Relaxed crystal structures

GaSe (P-6m2), relaxed in vdW-DF-cx:
{"group": "P-6m2", "cell": {"a": 3.766, "c": 15.93}, "sites": [["Ga", "2g", 0, 0, 0.0766], ["Ga", "2h", "1/3", "2/3", 0.4234], ["Se", "2g", 0, 0, 0.3491], ["Se", "2i", "2/3", "1/3", 0.1509]]}

Ga2Se3 (Imm2), relaxed in vdW-DF-cx:
{"group": "Imm2", "cell": {"a": 3.84, "b": 11.567, "c": 5.531}, "sites": [["Ga", "4d", 0, 0.3402, 0], ["Se", "2b", 0, 0.5, 0.7355], ["Se", "4d", 0, 0.155, 0.7829]]}

GaSe2 (Pnnm), relaxed in vdW-DF-cx:
{"group": "Pnnm", "cell": {"a": 5.374, "b": 14.473, "c": 3.839}, "sites": [["Ga", "4g", 0.9279, 0.182, 0], ["Se", "4g", 0.1823, 0.0489, 0], ["Se", "4g", 0.1329, 0.3323, 0]]}

Ga2Se5 (I4/m), relaxed in vdW-DF-cx:
{"group": "I4/m", "cell": {"a": 7.202, "c": 6.439}, "sites": [["Ga", "4d", 0, 0.5, 0.25], ["Se", "2a", 0, 0, 0], ["Se", "8h", 0.322, 0.1847, 0]]}

Ga4Se3 (Pnnm), relaxed in vdW-DF-cx:
{"group": "Pnnm", "cell": {"a": 14.132, "b": 11.351, "c": 3.884}, "sites": [["Ga", "4g", 0.7158, 0.3459, 0], ["Ga", "4g", 0.8124, 0.5283, 0], ["Ga", "4g", 0.9578, 0.6454, 0], ["Ga", "4g", 0.4294, 0.3935, 0], ["Se", "4g", 0.8986, 0.856, 0], ["Se", "4g", 0.7746, 0.1409, 0], ["Se", "4g", 0.4329, 0.1489, 0]]}

Ga2Se3 (Cmc21), relaxed in vdW-DF-cx:
{"group": "Cmc2_1", "cell": {"a": 3.838, "b": 19.991, "c": 6.358}, "sites": [["Ga", "4a", 0, 0.5467, 0.0188], ["Ga", "4a", 0, 0.2163, 0], ["Se", "4a", 0, 0.4364, 0.8855], ["Se", "4a", 0, 0.1071, 0.8451], ["Se", "4a", 0, 0.7867, 0.8926]]}
